Relaxed surfaces of Y17N21Zr2 (Pmmm)

Miller indices refer to the conventional cell with roughly a = 3.4 Å, b = 6.8 Å, c = 50.0 Å. A slab's termination, or an adsorbate's site, needn't be the most stable one. Unless it was free, the lattice is the bulk crystal's, which may come from another functional.

A (111) slab (168 N, 136 Y and 16 Zr atoms), relaxed in r2SCAN with the first 116 atoms held:
320
Lattice="7.6526 0 0 1.5256 50.139 0 0 0 27.527" pbc="T T F"
N 1.538 4.654 11.631
N 8.429 42.422 11.645
N 3.924 16.759 11.651
N 6.127 30.519 11.68
Y 1.538 7.052 11.778
Y 3.834 19.212 11.756
Zr 6.127 32.725 11.815
Y 8.42 44.917 11.793
N 1.538 9.674 11.938
N 3.843 21.514 11.901
N 8.422 47.349 11.943
N 6.127 35.076 11.958
Zr 1.538 11.915 12.075
Y 6.127 37.563 12.11
Y 8.422 49.813 12.093
N 6.897 2.137 12.244
N 1.538 14.249 12.218
N 3.843 27.972 12.296
N 6.127 39.922 12.255
Y 6.894 4.57 12.391
Y 1.538 16.751 12.37
Y 3.834 30.275 12.432
Y 6.127 42.419 12.407
N 6.903 7.064 12.548
N 1.538 19.098 12.514
N 3.924 32.721 12.626
N 6.127 44.84 12.555
Y 6.898 9.473 12.692
Y 1.538 21.622 12.668
Y 3.833 35.109 12.727
Y 6.127 47.318 12.706
N 1.538 24.138 12.822
N 3.741 37.502 12.827
N 6.987 11.891 12.885
N 1.538 25.255 12.89
N 6.127 49.766 12.856
Y 4.601 2.075 13.005
Y 6.895 14.284 12.985
Y 1.538 27.771 13.044
Y 3.831 39.921 13.019
N 6.804 16.672 13.086
N 4.601 4.553 13.157
N 1.538 30.295 13.198
N 3.825 42.33 13.164
Y 4.601 6.975 13.305
Y 6.894 19.118 13.28
Y 1.538 32.642 13.341
Y 3.834 44.823 13.32
N 6.885 21.421 13.416
N 4.601 9.471 13.457
N 1.538 35.144 13.494
N 3.832 47.256 13.468
Y 4.601 11.83 13.601
Zr 1.538 37.478 13.637
Y 3.832 49.72 13.619
N 2.306 2.044 13.769
N 4.601 14.317 13.753
N 6.885 27.88 13.811
N 1.538 39.72 13.774
Y 2.308 4.477 13.919
Zr 4.601 16.668 13.897
Y 1.538 42.341 13.934
N 4.601 18.874 14.032
Y 6.894 30.182 13.956
N 2.3 6.971 14.067
N 6.804 32.634 14.061
N 1.538 44.74 14.08
Y 2.305 9.38 14.217
Y 4.601 21.566 14.196
Y 1.538 47.224 14.232
N 2.215 11.803 14.32
N 4.601 24.044 14.348
Y 6.895 35.016 14.252
N 4.601 25.163 14.416
N 6.987 37.403 14.444
N 1.538 49.673 14.382
Y 7.665 1.982 14.531
Y 2.308 14.191 14.512
Y 6.898 39.827 14.547
Y 4.601 27.641 14.567
N 7.665 4.467 14.683
N 2.398 16.573 14.703
N 4.601 30.333 14.732
N 6.903 42.236 14.697
Y 7.665 6.865 14.83
Y 2.309 19.025 14.808
Y 6.894 44.73 14.845
Zr 4.601 32.539 14.866
N 7.665 9.487 14.99
N 2.318 21.327 14.953
N 4.601 34.89 15.01
N 6.897 47.163 14.994
Zr 7.665 11.728 15.127
Y 6.896 49.626 15.145
Y 4.601 37.376 15.162
N 5.371 1.951 15.295
N 7.665 14.063 15.269
N 2.318 27.786 15.347
N 4.601 39.736 15.306
Y 5.369 4.384 15.443
Y 7.665 16.565 15.422
Y 2.309 30.088 15.484
Y 4.601 42.232 15.459
N 5.378 6.877 15.6
N 7.665 18.912 15.566
N 4.601 44.654 15.607
Y 5.372 9.286 15.744
Y 7.665 21.436 15.72
N 2.398 32.535 15.678
Y 2.308 34.922 15.778
Y 4.601 47.132 15.758
N 5.462 11.705 15.937
N 7.665 23.952 15.873
N 7.665 25.069 15.942
N 2.215 37.316 15.878
N 4.601 49.58 15.908
Y 5.136 5.17 7.781
N 7.45 15.098 7.775
Y 4.37 42.969 7.8
Y 2.011 30.608 7.893
N 5.12 7.357 8.044
N 7.965 24.217 8.001
N 1.972 28.473 7.982
N 4.36 45.152 8.046
Zr 7.353 17.062 8.091
N 7.426 19.355 8.054
Y 4.376 47.628 8.13
Y 5.124 9.794 8.153
Y 7.427 21.697 8.235
N 7.942 25.328 8.217
N 1.979 33.102 8.22
Y 2.073 35.388 8.214
Y 2.925 2.209 8.414
Y 5.391 14.456 8.401
N 4.385 50.02 8.36
N 5.064 12.087 8.482
Y 2.181 40.095 8.475
N 3.096 4.886 8.585
N 2.161 37.762 8.583
N 2.332 42.635 8.619
Y 7.685 27.825 8.697
Y 2.983 7.311 8.8
N 5.386 16.935 8.784
Y 5.282 19.369 8.81
N 7.634 30.817 8.757
Y 2.225 45.149 8.807
N 2.31 47.551 8.947
N 3.072 9.814 8.968
N 5.404 21.631 9.048
Zr 7.705 32.931 9.043
N 7.661 35.318 9.006
Y 2.263 49.985 9.086
Y 7.634 37.75 9.178
N 0.85 2.337 9.255
Zr 3.14 12.148 9.273
N 3.123 14.391 9.259
N 7.738 40.133 9.282
Y 0.846 4.759 9.37
Y 3.147 16.891 9.387
N 5.473 28.242 9.429
Y 5.465 30.458 9.428
Y 7.73 42.607 9.391
N 0.83 7.244 9.597
N 3.107 19.26 9.569
N 2.87 24.268 9.623
N 7.714 45.03 9.599
Y 0.862 9.695 9.704
Y 0.796 14.441 9.717
N 2.783 25.39 9.666
N 5.511 32.956 9.731
Y 5.445 35.282 9.741
Y 7.729 47.519 9.717
N 6.131 4.747 9.838
Y 3.178 21.782 9.756
Y 3.162 27.987 9.794
Y 6.216 2.213 9.929
N 5.312 37.688 9.944
Y 5.432 40.083 9.941
N 5.36 42.554 9.872
N 7.732 49.951 9.896
N 0.937 12.024 9.977
N 0.657 16.869 10.02
N 3.089 30.516 10.019
Y 6.184 7.217 10.121
Y 5.405 45.046 10.128
N 6.144 9.634 10.241
Y 0.821 19.288 10.161
Y 3.144 32.841 10.2
N 5.377 47.464 10.205
N 0.77 21.601 10.256
N 3.086 35.344 10.315
Y 5.405 49.901 10.428
N 3.862 2.218 10.541
Y 6.21 12.018 10.502
Zr 3.133 37.655 10.464
N 3.099 39.958 10.598
N 6.132 14.451 10.669
Y 3.867 4.664 10.83
N 8.393 28.013 10.832
Y 8.449 30.306 10.939
Y 3.093 42.519 10.865
N 3.82 7.151 11.004
Zr 6.1 16.84 10.951
N 6.108 19.052 11.019
N 3.061 44.95 11.008
N 8.335 32.822 11.051
Y 3.857 9.535 11.219
Y 6.152 21.743 11.242
Y 3.088 47.414 11.215
N 3.75 11.982 11.295
Y 8.45 35.237 11.278
N 3.064 49.852 11.313
N 8.463 37.592 11.405
Y 1.564 2.151 11.503
Y 3.832 14.384 11.495
Y 8.441 40.007 11.535
N 6.083 24.195 11.558
N 6.069 25.315 11.612
Y 6.076 27.801 11.566
Y 5.346 14.128 15.99
Y 7.637 27.618 16.022
Y 3.082 1.901 16.096
N 5.338 16.487 16.098
Y 2.318 39.787 16.085
N 3.081 4.369 16.197
N 7.676 30.102 16.218
N 2.306 42.155 16.198
Y 3.054 6.762 16.341
Y 5.334 18.947 16.294
Y 7.608 32.46 16.329
N 5.375 21.255 16.415
Y 2.279 44.647 16.363
N 3.091 9.255 16.504
N 7.69 34.934 16.516
N 2.313 47.058 16.5
Y 3.008 11.647 16.641
Zr 7.699 37.339 16.6
Y 2.273 49.554 16.703
N 0.771 1.878 16.875
N 3.057 14.1 16.877
N 7.667 39.549 16.856
N 5.346 27.705 17.005
Y 0.727 4.271 17.111
Zr 2.996 16.477 17.073
Y 5.314 30.034 17.12
Y 7.611 42.167 17.117
N 3.043 18.679 17.189
N 5.294 32.431 17.207
N 0.767 6.781 17.284
N 7.656 44.534 17.274
Y 0.728 9.163 17.388
Y 2.971 21.354 17.412
Y 5.322 34.791 17.41
N 0.711 11.595 17.492
N 3.271 23.907 17.513
Y 2.961 27.484 17.482
N 5.489 37.182 17.521
Y 7.613 47.017 17.468
N 6.062 4.387 17.638
Y 0.702 14.017 17.58
N 0.829 16.346 17.569
N 3.216 25.031 17.555
N 5.3 42.093 17.641
N 7.649 49.418 17.573
N 3.027 30.183 17.685
Zr 2.968 32.386 17.706
Y 6.064 6.605 17.834
Y 0.692 18.861 17.812
N 0.683 21.064 17.825
Y 5.352 39.682 17.832
Y 5.29 44.536 17.849
Y 6.126 1.763 17.859
N 5.305 46.922 17.929
N 6.093 9.398 17.957
Zr 6.022 11.555 17.983
N 3.036 34.598 17.96
N 6.073 13.84 18.229
N 8.41 27.673 18.216
Y 2.987 37.268 18.16
Y 5.286 49.478 18.171
N 3.78 1.738 18.273
N 3.019 39.506 18.288
Y 6.162 16.382 18.354
Y 3.87 4.127 18.47
N 6.141 18.675 18.514
Y 8.505 29.961 18.454
N 8.492 32.357 18.532
Y 3.097 42.043 18.483
N 3.853 6.699 18.581
Y 6.088 21.297 18.584
N 3.07 44.436 18.582
Y 3.929 9.061 18.715
Y 8.501 34.698 18.731
N 8.407 37.098 18.746
N 3.904 11.519 18.827
Y 3.129 46.925 18.763
N 3.988 16.258 18.916
N 3.116 49.301 18.891
Y 3.967 13.988 19.031
N 5.863 23.918 19.013
Y 6.38 27.613 19.021
N 8.621 41.999 19.138
Y 1.512 1.803 19.194
N 1.762 4.317 19.152
N 5.859 25.026 19.214
N 6.36 29.92 19.203
Y 8.406 39.677 19.171
Y 4.059 18.701 19.334
N 4.073 20.829 19.252
Y 1.785 6.55 19.388
Y 6.344 32.284 19.389
Y 8.651 44.433 19.416
N 1.788 9.129 19.464
N 6.37 34.678 19.48
Zr 6.449 37.023 19.451
N 8.658 46.741 19.479
N 7.143 1.251 19.741
Y 1.764 11.244 19.671
Y 8.688 49.251 19.749
N 6.349 38.968 19.772

A (111) slab (168 N, 136 Y and 16 Zr atoms), relaxed in r2SCAN with the first 147 atoms held:
320
Lattice="7.6526 0 0 1.5256 50.139 0 0 0 29.2426" pbc="T T F"
N 1.538 24.138 11.843
N 3.741 37.502 11.848
N 6.987 11.891 11.907
N 1.538 25.255 11.912
N 6.127 49.766 11.877
Y 4.601 2.075 12.027
Y 6.895 14.284 12.007
Y 3.831 39.921 12.041
N 6.804 16.672 12.107
Y 1.538 27.771 12.065
N 4.601 4.553 12.178
N 1.538 30.295 12.219
N 3.825 42.33 12.185
Y 4.601 6.975 12.326
Y 6.894 19.118 12.301
Y 3.834 44.823 12.342
N 6.885 21.421 12.438
Y 1.538 32.642 12.363
N 4.601 9.471 12.479
N 1.538 35.144 12.516
N 3.832 47.256 12.49
Y 4.601 11.83 12.623
Y 3.832 49.72 12.64
Zr 1.538 37.478 12.658
N 2.306 2.044 12.791
N 4.601 14.317 12.775
N 6.885 27.88 12.832
N 1.538 39.72 12.795
Y 2.308 4.477 12.94
Zr 4.601 16.668 12.919
Y 6.894 30.182 12.977
Y 1.538 42.341 12.955
N 2.3 6.971 13.088
N 4.601 18.874 13.053
N 6.804 32.634 13.082
N 1.538 44.74 13.102
Y 2.305 9.38 13.238
Y 4.601 21.566 13.218
N 2.215 11.803 13.341
Y 6.895 35.016 13.273
Y 1.538 47.224 13.254
N 4.601 24.044 13.369
N 4.601 25.163 13.437
N 1.538 49.673 13.403
Y 2.308 14.191 13.533
N 6.987 37.403 13.465
Y 7.665 1.982 13.553
Y 4.601 27.641 13.589
Y 6.898 39.827 13.568
N 7.665 4.467 13.705
N 2.398 16.573 13.724
N 6.903 42.236 13.718
Y 2.309 19.025 13.829
N 4.601 30.333 13.753
Y 7.665 6.865 13.851
Zr 4.601 32.539 13.888
Y 6.894 44.73 13.866
N 7.665 9.487 14.011
N 2.318 21.327 13.974
N 4.601 34.89 14.032
N 6.897 47.163 14.016
Zr 7.665 11.728 14.148
Y 4.601 37.376 14.184
Y 6.896 49.626 14.166
N 5.371 1.951 14.317
N 7.665 14.063 14.291
N 4.601 39.736 14.328
Y 7.665 16.565 14.444
N 2.318 27.786 14.369
Y 5.369 4.384 14.465
Y 2.309 30.088 14.505
Y 4.601 42.232 14.48
N 5.378 6.877 14.621
N 7.665 18.912 14.587
N 4.601 44.654 14.628
Y 7.665 21.436 14.741
N 2.398 32.535 14.699
Y 5.372 9.286 14.766
Y 2.308 34.922 14.8
Y 4.601 47.132 14.78
N 7.665 23.952 14.895
N 2.215 37.316 14.9
N 4.601 49.58 14.929
N 5.462 11.705 14.958
N 7.665 25.069 14.963
Y 3.076 1.889 15.079
Y 5.369 14.098 15.058
Y 7.665 27.585 15.117
Y 2.305 39.734 15.093
N 3.076 4.367 15.23
N 5.279 16.485 15.159
N 2.3 42.143 15.237
N 7.665 30.109 15.271
Y 3.076 6.788 15.378
Y 5.368 18.932 15.353
Y 7.665 32.456 15.415
Y 2.308 44.637 15.394
N 3.076 9.285 15.531
N 5.359 21.235 15.489
N 2.306 47.07 15.541
N 7.665 34.957 15.567
Y 3.076 11.644 15.675
Zr 7.665 37.292 15.71
Y 2.307 49.533 15.692
N 0.781 1.858 15.842
N 3.076 14.131 15.827
N 7.665 39.533 15.847
N 5.359 27.693 15.884
Y 0.783 4.29 15.992
Zr 3.076 16.482 15.97
Y 5.368 29.995 16.029
Y 7.665 42.155 16.007
N 0.774 6.784 16.14
N 3.076 18.688 16.105
N 5.279 32.447 16.134
N 7.665 44.553 16.154
Y 0.78 9.193 16.29
Y 3.076 21.38 16.269
Y 5.369 34.829 16.325
Y 7.665 47.038 16.305
N 0.69 11.617 16.393
N 3.076 23.857 16.421
N 3.076 24.976 16.489
N 5.462 37.217 16.517
N 7.665 49.486 16.455
Y 6.139 1.796 16.605
Y 0.782 14.005 16.585
Y 3.076 27.454 16.641
Y 5.372 39.641 16.62
N 6.139 4.281 16.756
N 0.873 16.387 16.776
N 3.076 30.146 16.805
N 5.378 42.049 16.77
Y 6.139 6.679 16.903
Y 0.783 18.839 16.881
Zr 3.076 32.352 16.94
Y 5.369 44.544 16.918
N 0.792 21.141 17.026
N 6.139 9.301 17.063
N 3.076 34.703 17.083
N 5.371 46.976 17.068
Zr 6.139 11.542 17.2
Y 3.076 37.19 17.235
Y 5.371 49.44 17.218
N 6.139 13.876 17.343
N 3.845 1.764 17.369
N 3.076 39.549 17.379
N 7.464 31.133 7.741
Zr 7.348 33.043 8.077
N 7.416 35.427 8.051
Y 7.435 37.769 8.117
N 7.422 40.141 8.293
Y 5.393 30.394 8.39
Y 7.419 42.612 8.365
N 5.165 28.259 8.608
N 7.429 45.041 8.568
Y 7.427 47.502 8.658
N 5.386 32.984 8.808
Y 5.289 35.356 8.817
N 7.424 49.983 8.869
Y 5.896 2.238 8.954
N 5.286 37.724 8.995
Y 5.304 40.118 9.046
N 5.896 4.802 9.174
Y 3.099 28.047 9.183
N 5.357 42.553 9.197
Y 5.895 7.138 9.266
N 3.122 30.528 9.264
Y 5.324 45.011 9.33
Y 3.146 32.753 9.372
N 5.907 9.769 9.509
N 5.37 47.457 9.49
Y 5.948 11.994 9.645
N 3.102 35.476 9.581
Y 5.317 49.894 9.629
Y 8.437 30.356 9.714
N 3.837 2.23 9.786
N 5.929 14.687 9.842
Zr 3.179 37.656 9.82
N 3.115 39.899 9.832
Y 3.793 4.657 9.923
N 0.872 28.127 9.958
N 8.305 32.9 10.016
Y 3.143 42.552 9.963
N 3.828 7.153 10.087
Zr 5.887 16.806 10.144
N 5.931 19.054 10.116
Y 8.471 35.269 10.114
N 3.132 44.926 10.145
Y 3.78 9.584 10.236
N 6.38 23.994 10.205
Y 5.948 21.454 10.304
N 6.384 25.114 10.316
N 8.505 37.64 10.313
Y 8.472 40.039 10.336
Y 3.144 47.406 10.259
N 3.79 12.005 10.442
Y 6.259 27.751 10.414
N 8.441 42.47 10.449
N 3.131 49.868 10.446
Y 3.786 14.368 10.537
Y 1.608 2.154 10.551
Y 8.458 44.928 10.616
N 1.603 4.674 10.742
N 6.14 30.563 10.715
N 8.434 47.378 10.731
Y 1.607 7.019 10.85
N 3.907 16.753 10.797
Y 3.761 19.155 10.837
Zr 6.101 32.673 10.924
Y 8.459 49.826 10.916
N 6.903 2.153 11.023
N 1.591 9.748 11.039
N 3.916 21.421 11.049
N 6.1 35.168 11.026
Y 6.926 4.587 11.219
Y 6.189 37.578 11.189
N 6.91 7.069 11.34
Zr 1.624 11.92 11.314
N 1.586 14.218 11.325
N 6.118 39.977 11.278
N 3.821 27.937 11.388
Y 6.156 42.418 11.449
Y 1.588 16.738 11.49
Y 3.841 30.23 11.466
Y 6.939 9.494 11.57
N 1.582 19.109 11.636
N 3.909 32.721 11.636
N 6.131 44.863 11.566
Y 6.159 47.315 11.747
Y 1.639 21.569 11.836
Y 3.833 35.094 11.786
Y 6.16 16.39 17.43
Y 3.811 4.199 17.495
N 6.139 18.713 17.627
N 8.486 27.608 17.601
Y 8.393 29.95 17.562
N 8.47 32.382 17.567
N 3.849 6.666 17.686
Y 6.168 21.318 17.745
Y 3.041 42.016 17.694
Y 3.813 9.054 17.761
Y 8.388 34.749 17.763
N 8.3 37.136 17.821
N 6.123 23.851 17.911
N 3.071 44.457 17.915
N 3.927 11.498 17.989
Y 3.81 13.944 18.034
N 6.104 24.972 18.012
Y 3.041 46.928 18.029
Y 6.06 27.467 18.071
Y 8.371 39.533 18.065
N 3.81 16.283 18.171
N 8.367 41.939 18.195
N 3.071 49.373 18.226
Y 1.512 1.69 18.329
N 6.087 29.922 18.254
Y 3.811 18.763 18.353
Y 6.176 32.292 18.36
Y 8.366 44.452 18.393
N 1.539 4.148 18.516
N 3.852 21.053 18.452
Zr 6.11 37.101 18.529
N 8.368 46.876 18.5
Y 1.502 6.59 18.629
N 6.137 34.785 18.554
Y 8.364 49.352 18.694
N 6.841 1.67 18.8
N 1.534 9.049 18.771
Y 1.473 11.434 18.818
N 3.841 27.674 18.798
N 6.147 39.345 18.837
N 3.993 32.343 18.914
Y 6.828 4.102 18.985
N 1.533 13.853 19.004
Y 3.958 29.967 19.02
Y 6.18 41.951 19.009
N 6.833 6.599 19.101
Zr 1.461 16.274 19.184
N 6.134 44.364 19.162
Y 6.816 8.999 19.278
N 6.75 11.413 19.31
N 1.512 18.458 19.272
N 0.96 23.629 19.278
Y 4.038 34.649 19.271
N 4.163 37.025 19.317
Y 6.185 46.852 19.32
N 0.998 24.763 19.378
Y 1.396 21.195 19.468
Y 1.933 26.958 19.489
N 6.134 49.296 19.461
Y 4.655 1.618 19.614
Y 6.825 13.8 19.557
N 6.958 16.127 19.633
Y 4.077 39.432 19.62
N 4.074 41.757 19.736
N 4.601 4.081 19.758
Y 4.65 6.491 19.907
Y 6.807 18.679 19.861
N 6.773 20.864 19.88
N 4.609 9.084 20.03
Zr 4.56 11.366 19.99
Y 4.071 44.374 19.981
N 4.077 46.747 20.077
N 4.604 13.641 20.289
Y 4.077 49.26 20.289
N 2.549 1.574 20.381
Y 4.636 16.191 20.385
N 3.743 23.782 20.518
N 3.436 24.857 20.533
Y 2.543 3.997 20.583
N 4.606 18.481 20.567
Y 4.542 21.128 20.589
N 2.553 6.525 20.676
Y 2.559 8.905 20.85
N 2.644 11.321 20.84
N 2.467 16.008 21.022
Y 2.538 13.692 21.084
N 2.533 20.657 21.296
Y 2.538 18.53 21.393
